Relaxed point defects in Mg2TeSe (R3m)

Each is one defect in a periodic cell, named by the atoms that it adds and removes. Nearby atoms may have rearranged, and its site needn't be the most stable one. Unless it was free, the lattice is the bulk crystal's, which may come from another functional.

One interstitial C atom (CMg32Se16Te16, net moment 2 μB), relaxed in r2SCAN+rVV10 with the lattice free:
65
Lattice="8.7587 5.0468 7.128 -8.8296 5.099 7.1797 -17.5794 -10.056 7.1797" pbc="T T T"
C -3.58 -0.446 2.217
Te -2.206 -1.238 6.018
Te -0.012 2.559 6.133
Te -6.621 -1.239 6.204
Te -4.412 2.588 6.205
Mg -10.989 -6.269 7.192
Mg -15.378 -6.25 7.224
Mg -13.201 -2.478 7.224
Mg -8.817 -2.526 7.217
Mg -10.999 1.264 7.203
Mg -6.628 1.316 7.216
Mg -2.199 1.263 7.153
Mg 2.178 1.28 7.174
Mg 4.539 4.969 7.233
Se -2.211 1.273 9.728
Se -0.18 5.118 9.749
Se -15.398 -6.244 9.79
Se -11.027 -6.247 9.762
Se -13.215 -2.464 9.79
Se -8.823 -2.491 9.774
Se -10.946 1.181 9.764
Se -6.591 1.296 9.785
Se -8.674 5.123 9.765
Se -4.428 5.121 9.773
Se 3.633 5.498 9.844
Mg -10.79 3.715 10.38
Mg -17.574 -7.526 10.53
Mg -13.209 -7.512 10.51
Mg -11.023 -3.725 10.513
Mg -6.617 -3.672 10.48
Mg -8.765 0.003 10.527
Mg -4.397 0.029 10.489
Mg -13.193 0.061 10.529
Mg -6.561 3.827 10.525
Mg -2.301 3.8 10.479
Mg -15.399 -3.723 10.552
Mg 1.836 3.717 10.588
Te -15.297 -3.782 13.338
Te -19.771 -3.699 13.307
Te -10.957 -3.712 13.286
Te -6.571 -3.721 13.261
Te -4.424 0.044 13.275
Te -17.604 0.053 13.307
Te -13.226 0.065 13.312
Te -8.818 0.06 13.312
Te -6.635 3.842 13.31
Te -2.236 3.783 13.26
Te -4.438 7.578 13.283
Te -0.06 7.628 13.293
Mg -13.198 2.606 14.335
Mg -8.861 2.606 14.331
Mg -17.564 -4.955 14.357
Mg -26.35 -4.929 14.385
Mg -21.975 -4.922 14.396
Mg -15.412 -1.231 14.357
Mg -11.025 -1.194 14.354
Se -11.023 -1.179 16.932
Se -15.526 -1.069 16.928
Se -13.213 2.612 16.909
Se -8.829 2.589 16.906
Se -6.662 6.373 16.931
Mg -17.679 -2.405 17.692
Mg -11.017 1.358 17.653
Mg -8.858 5.099 17.653
Mg -13.305 -2.112 17.769
